Relaxed structures from a DFT study of these cases:
- an O vacancy with added 2 H near the interface of amorphous Al2O3 on amorphous InGaZnO4
- an O vacancy near the interface of amorphous Al2O3 on amorphous InGaZnO4

They can include metastable forms and reference structures, such as a clean host or a free molecule. Learned potentials proposed many of the starting structures, and made any amorphous part.

A periodic cell (Al52Ga20H2In20O157Zn20, charge +2), relaxed in r2SCAN:
271
Lattice="11 0 0 0 11 0 0 0 25.6374" pbc="T T T"
O 7.548 9.456 0.071
O 0.58 10.071 0.165
In 2.592 3.942 0.427
In 9.521 9.63 0.555
Zn 3.484 0.571 0.748
O 5.836 7.171 0.714
Zn 6.522 10.799 0.845
H 8.695 6.252 0.916
O 5.77 3.126 1.083
Ga 5.716 5.253 1.1
In 3.716 7.542 1.055
O 3.866 5.396 1.225
O 1.527 7.825 1.151
In 0.243 6.255 1.41
Zn 10.933 3.058 1.468
O 9.074 3.618 1.533
O 0.096 1.13 1.563
O 3.425 9.812 1.571
O 2.97 2.24 1.667
O 9.164 6.5 1.723
Zn 1.547 9.662 1.893
O 0.97 4.462 2.279
O 8.843 10.532 2.335
O 5.665 0.27 2.439
Ga 5.858 2.123 2.567
O 6.363 5.449 2.905
Ga 10.368 0.305 3.035
O 4.279 7.678 3.108
Zn 8.337 5.764 3.314
Zn 8.939 2.93 3.44
H 9.375 8.048 3.388
O 7.395 1.918 3.503
Ga 2.849 2.102 3.483
O 0.475 9.831 3.508
In 4.259 9.863 3.542
O 0.88 6.782 3.641
O 4.65 2.673 3.887
O 2.901 0.386 4.065
Zn 4.96 4.685 4.083
Ga 1.297 4.893 4.051
In 7.403 10.868 4.089
Zn 2.773 7.158 4.217
Ga 10.684 8.169 4.168
O 10.141 1.487 4.404
O 9.427 4.511 4.36
In 5.983 7.285 4.362
O 6.059 9.338 4.429
O 1.676 3.033 4.517
O 3.159 5.251 4.577
O 7.862 6.751 5.089
O 2.907 8.85 5.119
Zn 1.652 10.327 5.076
O 8.786 10.038 5.44
Ga 5.537 2.385 5.626
O 6.179 4.118 5.572
Zn 0.031 3.057 5.728
O 6.502 0.876 5.816
O 0.816 4.993 5.917
O 10.747 8.258 5.996
In 8.31 4.789 6.106
O 5.006 6.81 6.17
In 9.701 0.626 6.396
In 2.704 4.081 6.444
O 3.959 2.297 6.614
In 8.648 8.209 6.639
O 0.8 10.841 6.739
O 9.395 2.745 6.785
Zn 0.267 6.546 6.874
In 3.817 8.291 6.959
Zn 2.52 0.987 7.237
O 1.298 2.639 7.287
O 4.108 10.406 7.284
O 9.386 6.275 7.418
Zn 5.624 5.439 7.452
In 6.308 10.826 7.604
O 1.754 7.668 7.65
O 7.013 8.823 7.787
Ga 0.736 9.267 7.796
O 7.336 4.467 7.919
O 3.979 4.5 8.024
O 8.417 0.44 8.071
In 8.041 2.557 8.52
O 6.022 1.867 8.563
Ga 4.364 2.726 8.589
O 10.074 9.053 8.64
O 3.265 1.192 9.143
In 0.282 3.103 9.055
Zn 8.495 5.537 9.092
O 4.16 8.357 9.067
Ga 3.838 10.247 9.183
O 5.883 6.166 9.319
O 1.897 9.785 9.28
O 10.922 1.134 9.604
O 9.404 3.799 9.629
Zn 2.242 7.669 9.626
In 6.273 8.196 9.678
O 5.671 10.415 9.766
In 9.333 10.894 9.916
O 1.827 3.939 10.063
Zn 1.598 0.447 10.205
O 8.309 7.096 10.249
Ga 9.99 7.909 10.168
O 4.588 3.422 10.397
Ga 4.702 5.298 10.409
O 0.492 6.925 10.386
Zn 6.083 1.247 10.526
O 8.035 1.478 10.544
O 3.203 6.436 10.795
Ga 2.955 2.977 11.258
O 9.774 9.397 11.305
In 1.308 5.373 11.625
O 2.166 1.401 11.735
In 9.132 2.8 11.74
O 3.353 9.387 11.831
Zn 7.535 6.285 11.99
Ga 4.226 7.541 11.992
O 5.88 8.526 11.952
O 10.929 3.715 12.119
O 5.45 5.957 12.061
O 5.203 1.246 12.222
O 8.126 4.532 12.399
Zn 4.97 10.354 12.411
O 2.897 4.23 12.567
O 10.131 1.129 12.811
Ga 0.952 1.294 13.103
Ga 9.8 8.941 13.097
O 8.3 7.759 13.207
Ga 2.273 9.131 13.333
O 0.549 8.256 13.406
Zn 4.383 4.922 13.476
O 3.256 7.365 13.517
Ga 5.937 2.045 13.675
O 0.649 5.567 13.676
O 7.798 2.193 13.756
Ga 6.694 8.456 13.761
Al 10.981 3.981 13.873
O 1.496 10.756 13.937
O 5.888 3.841 14.034
Al 7.757 4.073 14.067
O 6.245 10.21 14.053
O 0.992 2.626 14.347
Al 0.672 6.969 14.647
O 9.491 9.931 14.589
In 9.305 1.061 14.807
O 9.476 3.861 14.837
O 7.474 5.588 15.047
O 3.118 9.252 15.104
O 5.757 7.629 15.225
Al 3.663 7.529 15.328
O 5.323 1.46 15.361
O 4.149 5.716 15.36
O 10.223 7.225 15.591
Al 1.94 10.44 15.671
Al 6.186 10.941 15.659
O 3.07 3.414 15.842
O 1.991 6.784 15.759
Al 5.845 5.699 15.852
Al 8.671 6.477 16.047
Al 9.841 8.961 16.04
Al 1.394 2.541 16.109
Al 2.49 5.067 16.111
O 7.829 0.297 16.224
O 2.232 1.01 16.304
O 10.534 1.883 16.446
Al 4.604 2.771 16.399
O 0.7 4.272 16.422
O 8.213 8.231 16.375
O 0.464 9.657 16.394
Al 9.851 3.589 16.689
O 5.757 4.103 16.792
O 5.553 9.771 16.804
Al 6.531 8.228 16.928
O 8.085 2.795 17.213
O 8.936 5.144 17.209
O 3.987 7.695 17.276
O 6.655 6.397 17.389
Al 7.307 4.305 17.624
O 2.722 10.166 17.7
Al 7.919 1.147 17.77
Al 4.201 9.337 17.833
O 4.295 1.914 17.901
O 2.609 5.234 17.874
Al 2.633 1.044 18.137
O 1.536 2.531 18.116
Al 0.981 9.565 18.105
Al 2.777 6.898 18.318
Al 1.147 4.322 18.484
O 10.274 3.48 18.568
O 1.397 7.934 18.593
O 10.203 9.062 18.598
O 6.506 0.536 18.667
Al 10.897 1.79 18.71
O 6.78 8.508 18.716
O 9.331 0.806 18.771
O 0.859 0.18 18.881
O 0.116 5.721 18.946
Al 7.238 6.796 19.136
O 7.493 4.689 19.349
Al 9.468 5.015 19.295
Al 10.711 7.415 19.307
Al 5.103 1.487 19.428
O 8.957 6.805 19.403
O 4.588 9.349 19.623
Al 9.511 10.292 19.657
Al 6.418 9.969 19.773
O 3.379 0.849 19.876
O 3.543 6.752 19.906
O 1.921 4.245 20.257
O 5.955 2.794 20.414
O 6.012 6.385 20.362
O 0.448 1.901 20.519
O 8.023 10.156 20.519
Al 6.161 4.622 20.743
Al 4.891 7.756 20.701
Al 0.979 0.192 20.754
O 5.602 0.322 20.909
O 2.077 9.753 20.877
Al 3.767 10.427 20.941
Al 3.004 5.454 20.961
O 0.136 7.454 21.034
O 9.739 4.707 21.084
O 10.455 10.359 21.108
Al 1.374 3.038 21.418
O 6.234 8.747 21.468
O 4.425 4.578 21.615
Al 6.527 1.661 21.707
Al 0.176 5.755 21.832
Al 1.721 8.136 21.753
O 3.683 8.246 21.981
O 1.957 6.296 22.094
Al 7.663 9.494 22.1
O 8.23 2.116 22.216
Al 8.78 3.867 22.3
O 7.183 4.703 22.291
O 2.771 2.404 22.373
O 0.995 0.428 22.622
O 0.645 4.048 22.619
O 3.875 10.878 22.762
Al 4.175 3.341 22.854
Al 10.68 10.152 22.858
O 9.135 9.014 22.972
O 5.598 2.272 23.107
O 7.086 10.962 23.102
Al 2.514 0.88 23.267
O 0.841 8.808 23.276
O 10.312 6.032 23.366
Al 4.199 7.839 23.589
Al 8.372 1.132 23.734
Al 6.716 5.693 23.689
O 5.194 6.444 23.662
Al 5.354 10.723 23.711
Al 9.489 7.469 23.808
O 9.271 3.784 24.051
Al 0.027 4.307 24.225
O 7.771 7.073 24.171
O 5.402 9.041 24.227
O 9.889 0.324 24.262
O 4.086 3.434 24.624
O 2.917 8 24.75
O 2.234 0.851 24.956
Al 5.615 2.453 25.009
Al 1.173 8.434 25.015
O 7.482 1.899 25.07
Al 6.618 8.084 25.104
O 5.176 0.671 25.232
O 0.448 2.76 25.197
O 6.837 4.724 25.201
O 10.34 7.881 25.317
Al 0.499 0.936 25.4
O 1.034 5.255 25.355
Ga 8.23 3.525 25.594

A periodic cell (Al52Ga20H2In20O157Zn20, charge +2), relaxed in r2SCAN:
271
Lattice="11 0 0 0 11 0 0 0 25.6374" pbc="T T T"
Ga 8.265 3.605 0.141
O 7.676 9.546 0.166
O 0.328 9.927 0.23
In 2.667 3.978 0.523
Zn 6.949 0.238 0.628
Zn 3.587 0.559 0.606
H 8.717 6.336 0.849
O 5.827 7.288 0.761
O 5.894 3.215 1.11
Ga 5.771 5.363 1.101
In 3.676 7.585 1.082
In 9.475 9.16 1.107
O 1.51 7.799 1.19
O 3.921 5.454 1.326
In 0.23 6.18 1.312
O 9.117 5.645 1.395
O 3.419 9.812 1.488
O 3.121 2.201 1.609
Zn 0.015 2.856 1.579
O 9.09 2.957 1.61
O 0.419 0.947 1.731
Zn 1.538 9.73 1.842
O 5.754 0.383 2.125
O 1.036 4.359 2.193
H 9.541 7.928 2.377
Ga 5.863 2.147 2.552
O 8.846 10.685 2.567
O 6.428 5.555 2.919
Ga 10.471 0.289 3.161
O 4.401 7.831 3.154
In 4.594 9.99 3.217
Zn 8.453 5.707 3.269
Ga 2.915 2.018 3.406
Zn 8.868 2.782 3.514
O 0.632 6.547 3.531
O 0.568 9.772 3.581
O 7.159 2.023 3.853
O 4.647 2.683 3.875
O 3.161 0.3 4.035
Zn 5.044 4.666 4.011
Ga 1.282 4.805 3.992
In 6.193 7.425 4.293
O 6.272 9.483 4.32
O 1.674 2.883 4.411
O 9.357 4.402 4.395
In 7.715 10.985 4.417
O 10.056 1.458 4.491
O 3.161 5.077 4.476
Zn 3.318 6.945 4.458
Ga 0.618 8.091 4.469
O 8.021 6.813 5.024
Zn 1.892 10.396 5.061
O 2.403 8.466 5.168
Ga 5.698 2.344 5.533
O 6.149 4.177 5.597
Zn 0.032 2.771 5.663
O 8.954 10.099 5.849
O 0.818 4.805 5.873
O 4.918 6.825 5.951
O 6.648 0.885 6.061
In 8.293 4.855 6.093
O 10.819 8.061 6.083
In 2.72 3.861 6.309
O 4.086 2.182 6.549
In 8.758 8.181 6.749
O 0.98 10.634 6.748
Zn 0.288 6.3 6.937
In 9.939 0.399 7.149
O 9.648 2.541 7.136
In 3.771 8.142 7.056
Zn 2.682 0.82 7.184
O 1.401 2.423 7.195
Zn 5.576 5.3 7.348
O 4.087 10.225 7.281
O 9.394 6.171 7.454
O 1.807 7.402 7.735
O 6.956 8.689 7.738
Ga 0.793 9.01 7.721
In 6.354 10.741 7.746
O 3.914 4.42 7.918
O 7.365 4.381 7.883
O 8.326 0.319 8.518
Ga 4.333 2.661 8.525
O 10.107 8.891 8.52
O 5.978 1.829 8.644
In 7.987 2.504 8.608
In 0.186 3.036 8.823
O 3.284 1.071 9.098
Zn 8.466 5.482 9.115
O 4.178 8.243 9.13
O 5.822 6.067 9.201
O 10.837 0.961 9.271
O 1.889 9.634 9.267
Ga 3.822 10.117 9.253
O 9.404 3.803 9.696
Zn 2.153 7.595 9.717
In 6.286 8.096 9.654
O 5.642 10.344 9.825
Zn 1.541 0.403 9.981
O 1.611 3.915 10.006
Ga 9.924 7.943 10.135
O 8.241 7.085 10.23
O 4.442 3.397 10.335
Ga 4.635 5.264 10.34
O 0.384 6.908 10.439
In 9.294 0.188 10.506
Zn 5.952 1.275 10.554
O 7.864 1.729 10.714
O 3.134 6.355 10.814
Ga 2.799 2.994 11.165
O 9.703 9.353 11.342
O 2.026 1.384 11.533
In 1.158 5.322 11.643
In 9.104 3.032 11.766
O 3.382 9.346 11.751
O 5.398 5.896 11.991
Zn 7.468 6.383 12.024
Ga 4.215 7.483 11.969
O 5.897 8.447 12.004
O 5.138 1.206 12.265
O 10.95 3.64 12.32
O 10.048 1 12.435
Zn 4.995 10.299 12.393
O 8.114 4.68 12.483
O 2.784 4.159 12.565
Ga 0.843 1.271 12.91
Ga 9.797 8.95 13.164
O 8.301 7.786 13.285
Ga 2.278 9.121 13.257
Zn 4.323 4.845 13.429
O 0.542 8.29 13.413
O 3.236 7.382 13.491
Ga 5.952 2.02 13.662
O 7.824 2.211 13.741
O 0.536 5.63 13.659
Ga 6.688 8.475 13.819
O 1.513 10.779 13.78
O 5.87 3.823 13.998
Al 0.033 4.005 14.12
Al 7.715 4.111 14.104
O 6.267 10.237 14.065
O 0.729 2.352 14.36
O 9.532 10.013 14.637
Al 0.638 7.014 14.659
In 9.328 1.126 14.814
O 9.391 3.828 14.887
O 3.118 9.294 15.045
O 7.436 5.63 15.068
O 5.713 7.653 15.242
O 4.119 5.728 15.309
Al 3.636 7.561 15.305
O 5.336 1.485 15.363
Al 1.93 10.506 15.513
O 10.219 7.304 15.646
O 1.98 6.811 15.738
Al 6.197 10.973 15.675
O 3.055 3.411 15.753
Al 5.801 5.765 15.852
O 0.678 4.27 15.99
Al 2.457 5.072 16.045
Al 8.651 6.547 16.035
Al 1.385 2.525 16.065
O 7.833 0.375 16.231
Al 9.85 9.043 16.166
O 2.247 1.014 16.273
O 8.172 8.295 16.34
O 0.53 9.721 16.318
Al 4.6 2.811 16.364
O 10.502 1.907 16.549
Al 9.772 3.609 16.702
O 5.728 4.161 16.769
O 5.549 9.799 16.802
Al 6.517 8.265 16.947
O 8.927 5.209 17.203
O 8.05 2.881 17.278
O 3.961 7.72 17.275
O 6.63 6.44 17.398
Al 7.256 4.41 17.635
Al 7.897 1.214 17.784
O 2.522 5.234 17.821
O 2.785 10.239 17.753
O 4.303 1.995 17.89
Al 4.217 9.355 17.858
O 1.552 2.616 18.03
Al 1.054 9.648 18.017
Al 2.663 1.1 18.111
Al 2.733 6.909 18.296
O 10.169 9.143 18.4
O 10.337 3.57 18.498
O 1.385 8.007 18.517
Al 10.885 1.828 18.614
Al 1.174 4.334 18.647
O 6.482 0.592 18.652
O 6.753 8.559 18.726
O 0.863 0.237 18.811
O 9.312 0.867 18.771
O 0.149 5.792 18.886
Al 9.475 5.106 19.212
Al 7.234 6.852 19.159
Al 10.727 7.493 19.221
O 7.48 4.833 19.346
O 8.976 6.906 19.327
Al 5.122 1.595 19.438
Al 9.513 10.324 19.593
O 4.592 9.418 19.655
Al 6.411 10.047 19.789
O 3.38 0.965 19.875
O 3.482 6.787 19.907
O 1.905 4.27 20.34
O 0.471 1.952 20.428
O 5.985 2.921 20.4
O 5.994 6.484 20.393
O 8.039 10.171 20.482
Al 0.991 0.233 20.684
Al 4.859 7.831 20.733
Al 6.192 4.728 20.803
O 2.114 9.8 20.841
O 5.644 0.462 20.91
O 9.791 4.739 20.933
O 0.162 7.548 20.945
Al 3.77 10.548 20.912
Al 2.971 5.522 21.029
O 10.483 10.361 21.029
Al 1.298 3.037 21.479
O 6.196 8.872 21.509
Al 6.601 1.83 21.721
O 4.408 4.66 21.651
Al 0.073 5.85 21.753
Al 1.71 8.196 21.75
O 3.641 8.203 22.025
O 1.835 6.301 22.13
Al 7.673 9.593 22.097
O 8.279 2.347 22.266
O 7.239 4.88 22.33
Al 8.953 4.224 22.433
O 1.02 0.492 22.506
O 2.716 2.5 22.495
O 0.419 3.988 22.649
O 3.893 10.948 22.716
Al 10.668 10.226 22.819
Al 4.159 3.433 22.901
O 9.844 6.04 23.024
O 9.13 9.077 22.954
O 7.141 0.093 23.073
O 5.637 2.45 23.096
Al 2.494 0.882 23.273
O 0.82 8.867 23.268
Al 4.194 7.889 23.644
Al 5.394 10.799 23.647
Al 8.475 1.298 23.705
Al 6.702 5.806 23.746
O 5.133 6.457 23.732
Al 9.394 7.511 23.781
O 9.979 0.451 24.131
O 5.404 9.131 24.247
O 9.325 3.81 24.251
O 7.698 7.208 24.265
Al 0.114 3.97 24.352
O 4.106 3.508 24.678
O 2.873 8.019 24.768
O 2.162 0.566 24.932
Al 5.665 2.566 24.991
Al 1.101 8.408 25.012
O 5.204 0.793 25.116
O 7.523 1.92 25.112
O 6.867 4.777 25.224
Al 6.626 8.273 25.205
O 0.513 2.548 25.309
O 1.068 5.129 25.281
O 10.379 7.629 25.264
Al 0.443 0.738 25.445

A periodic cell (Al52Ga20H2In20O157Zn20), relaxed in r2SCAN:
271
Lattice="11 0 0 0 11 0 0 0 25.6374" pbc="T T T"
O 7.542 9.469 0.068
O 0.667 10.161 0.098
In 9.539 9.887 0.335
In 2.63 3.939 0.444
O 5.83 7.164 0.679
Zn 3.696 0.543 0.83
Zn 6.665 10.885 0.913
O 5.77 3.148 1.061
Ga 5.73 5.248 1.081
H 8.871 6.947 1.13
In 3.708 7.552 1.053
O 1.491 7.844 1.108
O 3.877 5.412 1.206
In 0.281 6.228 1.403
Zn 10.934 3.045 1.531
O 9.063 3.375 1.535
O 9.174 6.12 1.524
O 3.4 9.762 1.561
O 0.329 1.133 1.702
O 3.012 2.225 1.661
Zn 1.527 9.658 1.908
O 1.033 4.439 2.249
O 8.829 10.697 2.169
O 5.503 0.343 2.318
Ga 5.769 2.165 2.562
O 6.365 5.429 2.874
Ga 10.352 0.301 3.034
O 4.257 7.653 3.106
H 9.386 7.994 3.168
Zn 8.335 5.732 3.263
O 7.283 1.929 3.534
Ga 2.795 2.078 3.476
Zn 8.876 2.887 3.473
O 0.416 9.796 3.489
In 4.231 9.852 3.538
O 0.862 6.755 3.586
O 4.582 2.696 3.9
Ga 1.274 4.874 4.049
O 2.844 0.358 4.053
Zn 4.942 4.708 4.082
Ga 10.617 8.118 4.087
In 7.402 10.914 4.137
Zn 2.754 7.145 4.23
O 9.433 4.493 4.314
In 5.989 7.286 4.346
O 6.092 9.345 4.272
O 10.066 1.471 4.399
O 1.62 3.015 4.496
O 3.131 5.246 4.586
O 7.885 6.747 5.033
O 2.905 8.839 5.118
Zn 1.599 10.269 5.075
O 8.786 10.034 5.417
Ga 5.52 2.401 5.612
O 6.168 4.132 5.556
Zn 0.015 3.043 5.724
O 6.429 0.858 5.827
O 0.793 4.992 5.915
O 10.697 8.198 5.897
In 8.32 4.797 6.086
O 5.014 6.826 6.165
In 9.713 0.609 6.42
In 2.687 4.109 6.468
O 3.95 2.328 6.624
In 8.631 8.205 6.621
O 9.388 2.762 6.793
O 0.801 10.819 6.759
Zn 0.246 6.561 6.861
In 3.803 8.288 6.972
Zn 2.538 0.976 7.21
O 1.301 2.63 7.274
O 4.072 10.41 7.319
Zn 5.623 5.441 7.433
O 9.367 6.28 7.423
In 6.273 10.84 7.638
O 1.722 7.688 7.663
O 6.988 8.839 7.78
O 7.32 4.468 7.903
Ga 0.75 9.299 7.874
O 8.383 0.447 8.072
O 3.97 4.524 8.064
In 8.021 2.564 8.511
O 5.995 1.871 8.577
Ga 4.337 2.731 8.59
O 10.065 9.046 8.646
In 0.248 3.12 9.005
Zn 8.469 5.545 9.077
O 4.141 8.353 9.088
O 3.23 1.211 9.154
Ga 3.805 10.248 9.223
O 5.891 6.169 9.317
O 1.882 9.793 9.354
O 9.38 3.813 9.643
Zn 2.234 7.651 9.637
O 10.857 1.174 9.659
In 6.276 8.203 9.672
O 5.614 10.43 9.843
In 9.281 10.882 9.92
O 1.797 3.918 10.07
Zn 1.552 0.502 10.188
Ga 9.985 7.9 10.172
O 8.305 7.087 10.272
O 4.582 3.411 10.415
Ga 4.694 5.289 10.372
O 0.494 6.927 10.422
Zn 6.05 1.298 10.537
O 8.001 1.49 10.563
O 3.197 6.413 10.804
Ga 2.938 2.967 11.253
O 9.787 9.387 11.321
In 1.3 5.357 11.628
In 9.146 2.811 11.696
O 2.166 1.388 11.753
O 3.361 9.36 11.846
Zn 7.529 6.261 11.975
Ga 4.225 7.52 11.994
O 5.881 8.502 11.985
O 10.925 3.718 12.14
O 5.444 5.934 12.053
O 5.186 1.245 12.252
Zn 5.007 10.34 12.342
O 8.122 4.513 12.422
O 2.874 4.203 12.586
O 10.122 1.144 12.833
Ga 0.947 1.286 13.106
Ga 9.799 8.915 13.097
O 8.306 7.727 13.238
Ga 2.278 9.122 13.334
Zn 4.381 4.904 13.447
O 0.556 8.246 13.434
O 3.256 7.345 13.528
Ga 5.927 2.034 13.695
O 0.663 5.548 13.709
O 7.781 2.182 13.812
Ga 6.695 8.441 13.761
Al 10.978 3.969 13.885
O 1.49 10.745 13.945
O 5.875 3.834 14.066
Al 7.757 4.048 14.08
O 6.269 10.198 14.062
O 0.979 2.61 14.366
O 9.492 9.916 14.589
Al 0.682 6.959 14.662
In 9.306 1.049 14.808
O 9.479 3.857 14.858
O 7.474 5.561 15.065
O 3.109 9.235 15.12
O 5.754 7.603 15.231
Al 3.664 7.511 15.326
O 5.323 1.441 15.386
O 4.141 5.694 15.364
O 10.231 7.212 15.607
Al 1.928 10.426 15.67
Al 6.201 10.927 15.661
Al 5.838 5.669 15.844
O 1.993 6.774 15.785
O 3.063 3.394 15.853
Al 8.678 6.46 16.042
Al 9.835 8.948 16.035
Al 1.386 2.529 16.121
Al 2.494 5.052 16.112
O 7.842 0.281 16.236
O 2.216 0.993 16.315
Al 4.6 2.755 16.405
O 0.7 4.261 16.444
O 8.211 8.209 16.377
O 0.453 9.65 16.404
O 10.53 1.875 16.472
Al 9.846 3.581 16.701
O 5.747 4.086 16.811
O 5.554 9.754 16.796
Al 6.522 8.202 16.919
O 8.081 2.795 17.22
O 8.938 5.141 17.219
O 3.992 7.681 17.276
O 6.649 6.37 17.394
Al 7.303 4.31 17.627
O 2.715 10.154 17.707
Al 7.92 1.145 17.77
Al 4.196 9.327 17.818
O 4.278 1.898 17.902
O 2.614 5.219 17.877
Al 2.62 1.03 18.145
O 1.533 2.524 18.127
Al 0.976 9.56 18.113
Al 2.768 6.889 18.305
Al 1.14 4.317 18.48
O 6.499 0.527 18.645
O 10.269 3.475 18.582
O 1.393 7.926 18.585
O 10.204 9.058 18.612
Al 10.894 1.786 18.713
O 6.777 8.493 18.702
O 9.327 0.808 18.779
O 0.855 0.177 18.887
O 0.108 5.72 18.925
Al 7.237 6.788 19.135
Al 9.469 5.012 19.304
Al 10.71 7.408 19.308
Al 5.095 1.473 19.419
O 7.502 4.683 19.355
O 8.954 6.803 19.413
O 4.579 9.339 19.603
Al 9.514 10.295 19.661
Al 6.412 9.957 19.756
O 3.363 0.838 19.879
O 3.53 6.748 19.897
O 1.903 4.249 20.256
O 6 6.372 20.344
O 5.953 2.786 20.385
O 0.449 1.899 20.528
O 8.017 10.152 20.499
Al 6.159 4.611 20.736
Al 4.882 7.746 20.687
Al 0.988 0.195 20.77
O 5.592 0.315 20.872
O 2.07 9.746 20.869
Al 3.767 10.409 20.933
Al 2.996 5.452 20.954
O 0.148 7.44 21.027
O 9.753 4.711 21.094
O 10.456 10.375 21.108
Al 1.373 3.039 21.422
O 6.228 8.74 21.426
O 4.418 4.563 21.578
Al 6.513 1.65 21.685
Al 1.719 8.135 21.755
Al 0.177 5.761 21.865
O 3.68 8.251 21.964
O 1.964 6.294 22.102
Al 7.653 9.477 22.076
O 8.218 2.128 22.179
Al 8.782 3.871 22.306
O 7.189 4.712 22.276
O 2.776 2.404 22.361
O 1.013 0.419 22.648
O 0.657 4.048 22.631
O 3.895 10.869 22.738
Al 4.175 3.352 22.846
O 9.12 8.956 22.902
Al 10.658 10.152 22.856
O 7.053 10.965 23.041
O 5.6 2.294 23.072
Al 2.548 0.877 23.261
O 0.83 8.807 23.26
O 10.308 6.045 23.389
O 5.151 6.398 23.59
Al 4.19 7.815 23.574
Al 8.327 1.135 23.685
Al 6.693 5.696 23.675
Al 5.357 10.703 23.719
Al 9.459 7.468 23.828
O 9.308 3.758 24.048
O 9.752 0.212 24.155
Al 0.056 4.269 24.248
O 7.733 7.082 24.151
O 5.403 9.013 24.189
O 4.104 3.458 24.605
O 2.91 8.003 24.727
O 2.461 0.891 24.97
O 7.493 1.923 25.029
Al 5.643 2.477 24.982
Al 1.171 8.467 25.002
O 6.822 4.688 25.148
Al 6.622 8.109 25.111
O 5.259 0.679 25.2
O 0.517 2.723 25.236
O 1.063 5.238 25.337
O 10.286 7.996 25.316
Al 0.842 0.998 25.612
Ga 8.248 3.549 25.597
